Relaxed structures: Ir(111) on LaPO4(001) (monazite structure)

The metal film is strained to fit the substrate, and the learned potential PET-MAD placed it. DFT then relaxed the substrate's upper half and the film's two nearest planes, with the rest of the film rigid.

The substrate's slab alone (16 La, 64 O and 16 P atoms), relaxed in r2SCAN+rVV10:
96
Lattice="0 7.0669 0 -12.9846 0 0 0 0 32.3244" pbc="T T F"
O -9.239 4.569 5.5
O -2.747 4.569 5.5
O -9.364 1.461 6.116
O -2.872 1.461 6.116
O -11.326 5.979 6.173
O -4.834 5.979 6.173
P -10.376 4.799 6.497
P -3.884 4.799 6.497
O -11.381 3.611 6.661
O -4.889 3.611 6.661
La -7.214 4.774 6.806
La -0.722 4.774 6.806
O -7.358 0.094 6.893
O -0.865 0.094 6.893
La -11.499 1.177 7.192
P -8.37 1.218 7.223
La -5.006 1.177 7.192
P -1.877 1.218 7.223
O -7.445 2.432 7.559
O -0.953 2.432 7.559
O -9.584 5.051 7.824
O -3.091 5.051 7.824
O -9.191 0.913 8.509
O -2.699 0.913 8.509
O -11.841 6.437 8.881
O -5.349 6.437 8.881
O -11.81 2.118 9.42
O -5.318 2.118 9.42
O -7.199 4.799 9.354
O -0.707 4.799 9.354
P -12.818 5.946 9.961
P -6.325 5.946 9.961
La -9.619 5.952 10.063
La -3.127 5.952 10.063
O -9.879 3.492 10.309
O -3.387 3.492 10.309
La -7.633 2.402 10.437
La -1.141 2.402 10.437
O -7.325 7.019 10.408
O -0.833 7.019 10.408
P -10.909 2.398 10.63
P -4.416 2.398 10.63
O -10.082 1.175 11.101
O -3.589 1.175 11.101
O -11.915 5.467 11.097
O -5.423 5.467 11.097
O -11.887 2.762 11.758
O -5.395 2.762 11.758
O -7.844 4.323 12.058
O -1.352 4.323 12.058
O -7.838 1.603 12.74
O -1.346 1.603 12.74
O -9.665 5.891 12.727
O -3.172 5.891 12.727
P -8.828 4.67 13.189
P -2.336 4.67 13.189
O -12.429 0.049 13.425
O -5.936 0.049 13.425
La -12.107 4.667 13.399
La -5.614 4.667 13.399
O -9.854 3.571 13.507
O -3.362 3.571 13.507
La -10.134 1.116 13.771
La -3.642 1.116 13.771
P -6.935 1.122 13.874
P -0.443 1.122 13.874
O -7.933 4.95 14.404
O -1.441 4.95 14.404
O -12.554 2.269 14.482
O -6.061 2.269 14.482
O -7.912 0.632 14.953
O -1.42 0.632 14.953
O -10.567 6.146 15.322
O -4.075 6.146 15.322
O -10.175 2.013 16.009
O -3.682 2.013 16.009
O -12.311 4.631 16.28
O -5.819 4.631 16.28
P -11.387 5.846 16.611
P -4.895 5.846 16.611
La -8.257 5.887 16.637
La -1.765 5.887 16.637
O -12.4 6.97 16.937
O -5.908 6.97 16.937
La -12.548 2.29 17.027
La -6.056 2.29 17.027
O -8.38 3.455 17.171
O -1.888 3.455 17.171
P -9.384 2.265 17.336
P -2.892 2.265 17.336
O -8.431 1.086 17.659
O -1.939 1.086 17.659
O -10.391 5.61 17.717
O -3.898 5.61 17.717
O -10.52 2.493 18.333
O -4.028 2.493 18.333

The strained film alone (56 Ir atoms), relaxed in r2SCAN+rVV10:
56
Lattice="0 7.0669 0 -12.9846 0 0 0 0 32.3244" pbc="T T F"
Ir -10.008 0.258 20.687
Ir -12.79 0.763 20.687
Ir -2.588 1.267 20.687
Ir -5.37 1.772 20.687
Ir -8.153 2.277 20.687
Ir -10.935 2.782 20.687
Ir -0.733 3.286 20.687
Ir -3.515 3.791 20.687
Ir -6.298 4.296 20.687
Ir -9.08 4.801 20.687
Ir -11.863 5.306 20.687
Ir -1.66 5.81 20.687
Ir -4.443 6.315 20.687
Ir -7.225 6.82 20.687
Ir -1.333 0.287 22.841
Ir -4.116 0.791 22.841
Ir -6.898 1.296 22.841
Ir -9.68 1.801 22.841
Ir -12.463 2.306 22.841
Ir -2.261 2.811 22.841
Ir -5.043 3.315 22.841
Ir -7.825 3.82 22.841
Ir -10.608 4.325 22.841
Ir -0.406 4.83 22.841
Ir -3.188 5.335 22.841
Ir -5.971 5.839 22.841
Ir -8.753 6.344 22.841
Ir -11.535 6.849 22.841
Ir -5.649 0.308 25.002
Ir -8.432 0.813 25.002
Ir -11.214 1.318 25.002
Ir -1.012 1.823 25.002
Ir -3.794 2.327 25.002
Ir -6.577 2.832 25.002
Ir -9.359 3.337 25.002
Ir -12.142 3.842 25.002
Ir -1.939 4.346 25.002
Ir -4.722 4.851 25.002
Ir -7.504 5.356 25.002
Ir -10.287 5.861 25.002
Ir -0.084 6.366 25.002
Ir -2.867 6.87 25.002
Ir -9.977 0.308 27.216
Ir -12.76 0.813 27.216
Ir -2.558 1.318 27.216
Ir -5.34 1.823 27.216
Ir -8.122 2.327 27.216
Ir -10.905 2.832 27.216
Ir -0.703 3.337 27.216
Ir -3.485 3.842 27.216
Ir -6.268 4.346 27.216
Ir -9.05 4.851 27.216
Ir -11.832 5.356 27.216
Ir -1.63 5.861 27.216
Ir -4.413 6.366 27.216
Ir -7.195 6.87 27.216
